Relaxed structures: Fm-3m Pt(111) on Fm-3m ScB12(110)

17 cells of Pt(111) on 3 of ScB12(110), with [2-31] along [001]; the film is strained by +2.7% and −0.8% in the plane and −1.1% along its normal. The learned potential PET-MAD placed the film on the substrate, for up to three pairs of terminations. DFT then relaxed up to 6 Å on each side of the interface, with the rest of the substrate held and the rest of the film rigid, and the same atoms of each slab alone.

The interface (B144Pt102Sc12), relaxed in r2SCAN+rVV10:
258
Lattice="0 7.3983 0 -15.6942 0 0 0 0 35.84" pbc="T T F"
B -15.061 2.181 6.899
B -9.829 2.181 6.899
B -4.598 2.181 6.899
B -11.401 2.859 6.864
B -6.169 2.859 6.864
B -0.938 2.859 6.864
B -11.406 4.542 6.856
B -6.175 4.542 6.856
B -0.943 4.542 6.856
B -15.077 5.236 6.885
B -9.846 5.236 6.885
B -4.614 5.236 6.885
B -12.629 7.397 6.851
B -7.398 7.397 6.851
B -2.166 7.397 6.851
B -14.03 0.948 7.244
B -8.799 0.948 7.244
B -3.567 0.948 7.244
B -14.033 6.455 7.24
B -8.802 6.455 7.24
B -3.57 6.455 7.24
B -12.237 1.476 7.491
B -7.006 1.476 7.491
B -1.774 1.476 7.491
B -12.247 5.918 7.5
B -7.015 5.918 7.5
B -1.784 5.918 7.5
B -15.292 3.705 7.552
B -10.061 3.705 7.552
B -4.83 3.705 7.552
B -11.444 7.396 8.226
B -6.213 7.396 8.226
B -0.981 7.396 8.226
B -14.97 0.001 8.353
B -9.738 0.001 8.353
B -4.507 0.001 8.353
Sc -13.108 3.695 8.576
Sc -7.876 3.695 8.576
Sc -2.645 3.695 8.576
B -13.987 1.2 9.233
B -8.756 1.2 9.233
B -3.524 1.2 9.233
B -13.982 6.196 9.227
B -8.751 6.196 9.227
B -3.519 6.196 9.227
B -12.23 1.329 9.254
B -6.998 1.329 9.254
B -1.767 1.329 9.254
B -15.515 3.701 9.283
B -10.283 3.701 9.283
B -5.052 3.701 9.283
B -12.227 6.071 9.259
B -6.996 6.071 9.259
B -1.764 6.071 9.259
B -12.994 0 10.104
B -7.763 0 10.104
B -2.531 0 10.104
B -14.805 2.378 10.133
B -9.574 2.378 10.133
B -4.342 2.378 10.133
B -11.342 2.498 10.089
B -6.111 2.498 10.089
B -0.88 2.498 10.089
B -11.341 4.901 10.092
B -6.109 4.901 10.092
B -0.878 4.901 10.092
B -14.804 5.022 10.132
B -9.572 5.022 10.132
B -4.341 5.022 10.132
Sc -10.463 0 10.985
Sc -5.231 0 10.985
Sc 0 0 10.985
B -13.922 3.699 10.985
B -12.235 3.699 10.985
B -8.691 3.699 10.985
B -7.003 3.699 10.985
B -3.459 3.699 10.985
B -1.772 3.699 10.985
B -7.796 0.003 11.796
B -2.557 0.004 11.801
B -12.998 7.395 11.814
B -14.772 2.436 11.899
B -11.334 2.523 11.909
B -9.554 2.465 11.91
B -6.088 2.521 11.905
B -4.306 2.472 11.921
B -0.847 2.506 11.894
B -11.331 4.874 11.906
B -9.551 4.933 11.912
B -6.087 4.885 11.902
B -4.301 4.933 11.92
B -0.846 4.889 11.894
B -14.772 4.954 11.902
B -13.971 1.228 12.725
B -12.226 1.321 12.689
B -8.723 1.259 12.7
B -6.977 1.315 12.663
B -3.454 1.276 12.73
B -1.708 1.287 12.666
B -12.225 6.068 12.686
B -8.72 6.141 12.702
B -6.974 6.093 12.661
B -3.447 6.124 12.74
B -1.705 6.12 12.652
B -13.971 6.158 12.724
B -15.564 3.692 12.838
B -10.371 3.7 12.864
B -5.14 3.708 12.868
B -9.697 -0.001 13.425
B -6.137 0.007 13.445
B -4.434 0.004 13.429
B -14.954 7.392 13.48
B -11.389 7.393 13.457
B -0.931 -0.001 13.618
Sc -13.025 3.686 13.565
Sc -7.833 3.709 13.577
Sc -2.596 3.686 13.577
B -12.285 1.251 14.424
B -7.046 1.268 14.403
B -1.817 1.352 14.391
B -1.834 6.042 14.368
B -12.287 6.125 14.421
B -7.047 6.149 14.4
B -14.086 1.031 14.539
B -8.829 1.079 14.488
B -3.577 1.057 14.516
B -14.087 6.346 14.535
B -8.83 6.324 14.491
B -3.582 6.358 14.524
B -15.44 3.684 14.592
B -10.309 3.697 14.621
B -5.054 3.714 14.626
B -2.426 0.004 15.339
B -6.181 2.389 15.346
B -0.961 2.496 15.349
B -0.951 4.886 15.29
B -6.178 5.038 15.343
B -7.806 0.006 15.388
B -14.954 2.211 15.432
B -9.706 2.237 15.396
B -4.479 2.237 15.398
B -11.403 2.356 15.36
B -11.407 5.013 15.361
B -14.943 5.148 15.419
B -9.708 5.167 15.41
B -4.485 5.194 15.421
B -13.016 7.382 15.41
Sc -5.362 0.014 15.79
B -14.069 3.663 15.843
Sc -10.572 7.392 15.843
B -8.857 3.702 15.866
B -3.655 3.718 15.875
B -12.411 3.686 16.016
B -7.198 3.736 16.006
B -2.023 3.713 16.11
Sc -15.688 7.39 16.221
Pt -2.521 0.017 17.414
Pt -7.819 0.025 17.467
Pt -11.808 2.316 17.549
Pt -9.221 2.353 17.542
Pt -6.58 2.402 17.519
Pt -4.006 2.385 17.548
Pt -14.377 5.011 17.503
Pt -1.251 5.103 17.495
Pt -13.081 7.333 17.483
Pt -14.45 2.242 17.559
Pt -1.344 2.358 17.59
Pt -11.747 5.008 17.567
Pt -9.158 5.069 17.564
Pt -6.5 5.071 17.56
Pt -3.894 5.121 17.554
Pt -5.22 0.073 18.251
Pt -10.423 0.01 18.355
Pt -1.06 0.386 19.799
Pt -13.19 3.553 19.832
Pt -14.147 0.86 19.899
Pt -0.17 3.032 19.945
Pt -10.381 3.737 19.931
Pt -7.545 4.007 19.906
Pt -8.48 1.444 19.971
Pt -2.89 2.466 20.002
Pt -4.787 4.593 20.024
Pt -2.044 5.084 19.985
Pt -15.035 5.667 19.951
Pt -12.193 6.11 20.003
Pt -11.527 1.394 20.144
Pt -5.655 1.981 20.069
Pt -9.25 6.128 20.167
Pt -6.675 6.65 20.159
Pt -3.639 7.217 20.169
Pt -9.775 0.534 22.235
Pt -14.335 2.357 22.232
Pt -8.833 3.115 22.225
Pt -13.453 4.966 22.214
Pt -15.262 7.138 22.25
Pt -12.548 0.159 22.3
Pt -6.98 0.965 22.284
Pt -4.154 1.438 22.306
Pt -1.369 1.87 22.255
Pt -11.623 2.809 22.301
Pt -6.022 3.574 22.265
Pt -3.236 4.037 22.274
Pt -0.481 4.495 22.259
Pt -10.687 5.345 22.284
Pt -7.848 5.683 22.337
Pt -5.06 6.205 22.311
Pt -2.258 6.653 22.314
Pt -5.402 0.388 24.497
Pt -2.632 0.824 24.497
Pt -15.557 1.259 24.497
Pt -12.787 1.694 24.497
Pt -10.018 2.129 24.497
Pt -7.248 2.564 24.497
Pt -4.478 3 24.497
Pt -1.709 3.435 24.497
Pt -14.633 3.87 24.497
Pt -11.864 4.305 24.497
Pt -9.094 4.74 24.497
Pt -6.325 5.176 24.497
Pt -3.555 5.611 24.497
Pt -0.786 6.046 24.497
Pt -13.71 6.481 24.497
Pt -10.941 6.916 24.497
Pt -8.171 7.352 24.497
Pt -1.107 0.239 26.719
Pt -14.032 0.674 26.719
Pt -11.262 1.109 26.719
Pt -8.493 1.544 26.719
Pt -5.723 1.979 26.719
Pt -2.954 2.415 26.719
Pt -0.184 2.85 26.719
Pt -13.108 3.285 26.719
Pt -10.339 3.72 26.719
Pt -7.569 4.155 26.719
Pt -4.8 4.591 26.719
Pt -2.03 5.026 26.719
Pt -14.955 5.461 26.719
Pt -12.185 5.896 26.719
Pt -9.416 6.331 26.719
Pt -6.646 6.767 26.719
Pt -3.877 7.202 26.719
Pt -12.505 0.091 28.98
Pt -9.736 0.527 28.98
Pt -6.966 0.962 28.98
Pt -4.197 1.397 28.98
Pt -1.427 1.832 28.98
Pt -14.352 2.267 28.98
Pt -11.582 2.703 28.98
Pt -8.812 3.138 28.98
Pt -6.043 3.573 28.98
Pt -3.273 4.008 28.98
Pt -0.504 4.443 28.98
Pt -13.428 4.879 28.98
Pt -10.659 5.314 28.98
Pt -7.889 5.749 28.98
Pt -5.12 6.184 28.98
Pt -2.35 6.619 28.98
Pt -15.275 7.054 28.98

The strained slab of Fm-3m Pt(111) alone (Pt102), relaxed in r2SCAN+rVV10:
102
Lattice="0 7.3983 0 -15.6942 0 0 0 0 25.6" pbc="T T F"
Pt -8.079 0.064 7.252
Pt -5.31 0.5 7.252
Pt -2.54 0.934 7.252
Pt -15.464 1.369 7.252
Pt -12.695 1.805 7.252
Pt -9.926 2.24 7.252
Pt -7.156 2.675 7.252
Pt -4.386 3.11 7.252
Pt -1.616 3.545 7.252
Pt -14.542 3.981 7.252
Pt -11.772 4.416 7.252
Pt -9.002 4.851 7.252
Pt -6.232 5.286 7.252
Pt -3.463 5.721 7.252
Pt -0.693 6.157 7.252
Pt -13.619 6.593 7.252
Pt -10.849 7.027 7.252
Pt -1.036 0.338 9.502
Pt -13.96 0.773 9.502
Pt -11.191 1.209 9.502
Pt -8.421 1.644 9.502
Pt -5.652 2.079 9.502
Pt -2.882 2.514 9.502
Pt -0.112 2.949 9.502
Pt -13.037 3.385 9.502
Pt -10.268 3.82 9.502
Pt -7.498 4.255 9.502
Pt -4.729 4.69 9.502
Pt -1.959 5.125 9.502
Pt -14.883 5.56 9.502
Pt -12.114 5.996 9.502
Pt -9.345 6.431 9.502
Pt -6.575 6.866 9.502
Pt -3.805 7.302 9.502
Pt -12.443 0.183 11.707
Pt -9.673 0.618 11.707
Pt -6.904 1.054 11.707
Pt -4.135 1.489 11.707
Pt -1.365 1.924 11.707
Pt -14.289 2.359 11.707
Pt -11.52 2.794 11.707
Pt -8.75 3.229 11.707
Pt -5.981 3.665 11.707
Pt -3.211 4.1 11.707
Pt -0.442 4.535 11.707
Pt -13.366 4.97 11.707
Pt -10.597 5.405 11.707
Pt -7.827 5.841 11.707
Pt -5.058 6.276 11.707
Pt -2.288 6.711 11.707
Pt -15.213 7.146 11.707
Pt -8.149 0.023 13.911
Pt -5.379 0.458 13.911
Pt -2.61 0.894 13.911
Pt -15.534 1.329 13.911
Pt -12.765 1.764 13.911
Pt -9.995 2.199 13.911
Pt -7.226 2.634 13.911
Pt -4.456 3.07 13.911
Pt -1.687 3.505 13.911
Pt -14.611 3.94 13.911
Pt -11.842 4.375 13.911
Pt -9.072 4.81 13.911
Pt -6.302 5.245 13.911
Pt -3.533 5.681 13.911
Pt -0.763 6.116 13.911
Pt -13.688 6.551 13.911
Pt -10.918 6.986 13.911
Pt -1.085 0.309 16.132
Pt -14.009 0.744 16.132
Pt -11.24 1.179 16.132
Pt -8.47 1.614 16.132
Pt -5.701 2.049 16.132
Pt -2.931 2.485 16.132
Pt -0.162 2.92 16.132
Pt -13.086 3.355 16.132
Pt -10.317 3.79 16.132
Pt -7.547 4.225 16.132
Pt -4.778 4.661 16.132
Pt -2.008 5.096 16.132
Pt -14.933 5.531 16.132
Pt -12.163 5.966 16.132
Pt -9.394 6.401 16.132
Pt -6.624 6.837 16.132
Pt -3.854 7.272 16.132
Pt -12.483 0.161 18.394
Pt -9.713 0.597 18.394
Pt -6.944 1.032 18.394
Pt -4.174 1.467 18.394
Pt -1.405 1.902 18.394
Pt -14.329 2.337 18.394
Pt -11.56 2.773 18.394
Pt -8.79 3.208 18.394
Pt -6.021 3.643 18.394
Pt -3.251 4.078 18.394
Pt -0.482 4.513 18.394
Pt -13.406 4.949 18.394
Pt -10.636 5.384 18.394
Pt -7.867 5.819 18.394
Pt -5.097 6.254 18.394
Pt -2.328 6.689 18.394
Pt -15.252 7.124 18.394

The interface (B144Pt102Sc12), relaxed in r2SCAN+rVV10:
258
Lattice="0 7.3983 0 -15.6942 0 0 0 0 35.84" pbc="T T F"
Sc -15.509 0.001 6.831
Sc -10.278 0.001 6.831
Sc -5.047 0.001 6.831
B -13.64 3.696 6.832
B -8.408 3.696 6.832
B -3.177 3.696 6.832
B -12.033 3.702 6.915
B -6.802 3.702 6.915
B -1.57 3.702 6.915
B -11.192 2.266 7.27
B -5.961 2.266 7.27
B -0.73 2.266 7.27
B -11.191 5.135 7.269
B -5.96 5.135 7.269
B -0.729 5.135 7.269
B -14.778 2.587 7.384
B -9.546 2.587 7.384
B -4.315 2.587 7.384
B -14.776 4.817 7.386
B -9.545 4.817 7.386
B -4.314 4.817 7.386
B -13.345 0.004 7.506
B -8.113 0.004 7.506
B -2.882 0.004 7.506
B -12.07 1.009 8.094
B -6.838 1.009 8.094
B -1.607 1.009 8.094
B -12.07 6.394 8.091
B -6.839 6.394 8.091
B -1.607 6.394 8.091
B -10.781 3.701 8.201
B -5.55 3.701 8.201
B -0.319 3.701 8.201
B -13.851 1.398 8.282
B -8.62 1.398 8.282
B -3.388 1.398 8.282
B -13.85 6.004 8.283
B -8.619 6.004 8.283
B -3.387 6.004 8.283
B -14.699 0.001 9.146
B -9.468 0.001 9.146
B -4.236 0.001 9.146
B -11.188 0.001 9.191
B -5.957 0.001 9.191
B -0.725 0.001 9.191
Sc -13.112 3.699 9.333
Sc -7.881 3.699 9.333
Sc -2.65 3.699 9.333
B -10.596 3.701 9.923
B -5.365 3.701 9.923
B -0.133 3.701 9.923
B -13.924 1.331 10.026
B -12.172 1.26 9.954
B -8.692 1.331 10.026
B -6.94 1.26 9.954
B -3.461 1.331 10.026
B -1.709 1.26 9.954
B -13.923 6.068 10.026
B -12.174 6.141 9.953
B -8.692 6.068 10.026
B -6.942 6.141 9.953
B -3.46 6.068 10.026
B -1.711 6.141 9.953
B -11.347 2.42 10.848
B -6.116 2.42 10.848
B -0.885 2.42 10.848
B -14.819 2.504 10.823
B -9.588 2.504 10.823
B -4.356 2.504 10.823
B -14.82 4.896 10.825
B -9.589 4.896 10.825
B -4.357 4.896 10.825
B -11.349 4.98 10.847
B -6.118 4.98 10.847
B -0.886 4.98 10.847
B -13.105 0.001 10.852
B -7.874 0.001 10.852
B -2.642 0.001 10.852
Sc -15.655 0.001 11.502
Sc -10.372 0.004 11.553
Sc -5.216 7.395 11.554
B -13.831 3.709 11.701
B -7.052 3.692 11.704
B -1.837 3.685 11.704
B -8.736 3.699 11.809
B -12.132 3.708 11.862
B -3.541 3.695 11.865
B -11.284 2.262 12.509
B -4.494 2.304 12.545
B -4.505 5.077 12.545
B -11.29 5.162 12.512
B -13.353 0.014 12.587
B -2.321 0.001 12.578
B -9.573 2.367 12.584
B -9.579 5.04 12.578
B -7.667 7.394 12.62
B -6.247 2.542 12.74
B -0.928 2.559 12.715
B -14.725 2.652 12.728
B -14.717 4.784 12.728
B -6.251 4.828 12.74
B -0.943 4.845 12.672
B -12.072 0.971 13.295
B -3.588 1.007 13.275
B -10.621 3.713 13.306
B -3.607 6.383 13.255
B -12.066 6.474 13.31
B -8.821 1.051 13.393
B -8.832 6.344 13.389
B -5.135 3.675 13.538
B -13.783 1.433 13.574
B -1.861 1.388 13.638
B -13.774 6.019 13.606
B -1.899 5.991 13.555
B -7.102 1.353 13.729
B -0.024 3.737 13.653
B -7.108 6.034 13.699
B -14.807 0.015 13.977
B -0.859 7.352 14.011
Sc -8.014 3.707 14.172
Sc -2.603 3.715 14.234
B -6.047 7.363 14.402
Sc -13.24 3.746 14.503
B -4.338 7.38 14.496
B -11.353 0.043 14.658
B -9.612 0.004 14.696
B -3.229 1.396 14.936
B -3.368 5.961 14.927
B -12.417 1.459 14.954
B -10.578 3.731 14.96
B -12.383 6.045 14.988
B -8.576 1.435 15.071
B -8.619 5.952 15.084
B -14.129 1.036 15.281
B -5.235 3.63 15.268
B -15.622 3.843 15.328
B -1.665 6.361 15.328
B -14.077 6.542 15.341
B -1.62 0.771 15.384
B -6.893 0.935 15.539
B -6.922 6.34 15.498
B -11.457 2.616 15.834
B -12.699 0.072 15.932
B -3.973 2.612 15.937
B -9.548 2.697 15.864
B -9.524 4.673 15.931
B -11.501 4.825 15.942
B -3.088 7.349 15.928
B -4.096 4.758 15.978
B -8.361 0.001 16.062
B -15.137 2.219 16.12
B -0.904 5.048 16.222
B -5.877 5.096 16.246
B -5.687 2.132 16.322
B -14.72 5.229 16.281
B -0.912 3.26 16.556
Pt -1.022 1.4 17.367
Pt -2.806 3.707 17.408
Pt -3.96 1.195 17.602
Pt -12.992 4.633 17.584
Pt -8.689 3.229 17.692
Pt -6.72 1.009 17.845
Pt -10.383 5.363 17.758
Pt -7.523 5.83 17.828
Pt -4.695 5.939 17.795
Pt -1.986 6.354 17.812
Pt -14.823 6.898 17.846
Pt -9.384 0.462 17.866
Pt -14.001 2.14 17.914
Pt -11.259 2.497 17.866
Pt -6.021 3.579 17.852
Pt -12.173 7.385 17.922
Pt -15.668 4.359 18.107
Pt -2.326 0.712 19.928
Pt -4.16 2.879 19.945
Pt -5.042 0.271 20.04
Pt -1.434 3.291 20.044
Pt -15.276 1.134 20.101
Pt -9.69 2.065 20.136
Pt -6.962 2.512 20.144
Pt -11.543 4.197 20.091
Pt -8.77 4.704 20.101
Pt -3.216 5.455 20.097
Pt -7.813 7.299 20.148
Pt -12.458 1.559 20.196
Pt -14.262 3.718 20.216
Pt -5.981 5.1 20.156
Pt -0.512 5.965 20.192
Pt -13.399 6.324 20.154
Pt -10.601 6.809 20.151
Pt -5.368 1.865 22.324
Pt -2.64 2.277 22.278
Pt -9.98 3.626 22.35
Pt -4.442 4.446 22.329
Pt -3.538 7.088 22.317
Pt -0.813 0.15 22.35
Pt -13.718 0.554 22.377
Pt -10.898 0.986 22.381
Pt -8.134 1.438 22.369
Pt -15.577 2.726 22.358
Pt -12.745 3.162 22.39
Pt -7.221 4.049 22.369
Pt -1.704 4.889 22.368
Pt -14.635 5.339 22.379
Pt -11.848 5.775 22.358
Pt -9.044 6.228 22.375
Pt -6.274 6.669 22.367
Pt -9.374 0.393 24.57
Pt -6.605 0.828 24.57
Pt -3.835 1.263 24.57
Pt -1.066 1.699 24.57
Pt -13.99 2.134 24.57
Pt -11.221 2.569 24.57
Pt -8.451 3.004 24.57
Pt -5.682 3.439 24.57
Pt -2.912 3.874 24.57
Pt -0.142 4.31 24.57
Pt -13.067 4.745 24.57
Pt -10.297 5.18 24.57
Pt -7.528 5.615 24.57
Pt -4.758 6.051 24.57
Pt -1.989 6.486 24.57
Pt -14.914 6.921 24.57
Pt -12.144 7.356 24.57
Pt -5.08 0.243 26.792
Pt -2.31 0.678 26.792
Pt -15.235 1.114 26.792
Pt -12.465 1.549 26.792
Pt -9.696 1.984 26.792
Pt -6.926 2.419 26.792
Pt -4.157 2.854 26.792
Pt -1.387 3.29 26.792
Pt -14.312 3.725 26.792
Pt -11.542 4.16 26.792
Pt -8.773 4.595 26.792
Pt -6.003 5.03 26.792
Pt -3.233 5.466 26.792
Pt -0.464 5.901 26.792
Pt -13.389 6.336 26.792
Pt -10.619 6.771 26.792
Pt -7.85 7.206 26.792
Pt -0.784 0.096 29.054
Pt -13.709 0.531 29.054
Pt -10.939 0.966 29.054
Pt -8.169 1.402 29.054
Pt -5.4 1.837 29.054
Pt -2.63 2.272 29.054
Pt -15.555 2.707 29.054
Pt -12.785 3.142 29.054
Pt -10.016 3.578 29.054
Pt -7.246 4.013 29.054
Pt -4.477 4.448 29.054
Pt -1.707 4.883 29.054
Pt -14.632 5.318 29.054
Pt -11.862 5.753 29.054
Pt -9.093 6.189 29.054
Pt -6.323 6.624 29.054
Pt -3.553 7.059 29.054
